Relaxed crystal structures

TaV2O6 (P1), relaxed in HSE06:
{"group": "P1", "cell": {"a": 3.712, "b": 5.102, "c": 6.103, "alpha": 68.32, "beta": 79.18, "gamma": 73.51}, "sites": [["Ta", "1a", 0, 0, 0], ["V", "1a", 0.3324, 0.2137, 0.3711], ["V", "1a", 0.9584, 0.6941, 0.5613], ["O", "1a", 0.113, 0.2809, 0.6838], ["O", "1a", 0.1699, 0.6296, 0.2616], ["O", "1a", 0.4696, 0.1295, 0.0542], ["O", "1a", 0.4909, 0.7583, 0.5426], ["O", "1a", 0.8877, 0.111, 0.3374], ["O", "1a", 0.9332, 0.7658, 0.8513]]}
